Relaxed surfaces of NaCdBi (P4/nmm)

Miller indices refer to the conventional cell with roughly a = 4.7 Å, c = 7.8 Å. A slab's termination, or an adsorbate's site, needn't be the most stable one. Unless it was free, the lattice is the bulk crystal's, which may come from another functional.

A (001) slab (4 Bi, 4 Cd and 4 Na atoms), relaxed in r2SCAN+rVV10:
12
Lattice="4.6786 0 0 0 4.6786 0 0 0 27.8048" pbc="T T F"
Na 3.509 3.509 7.522
Bi 1.17 1.17 8.075
Cd 3.509 1.17 10.026
Cd 1.17 3.509 10.026
Bi 3.509 3.509 11.939
Na 1.17 1.17 12.618
Na 3.509 3.509 15.187
Bi 1.17 1.17 15.865
Cd 3.509 1.17 17.779
Cd 1.17 3.509 17.779
Bi 3.509 3.509 19.73
Na 1.17 1.17 20.283
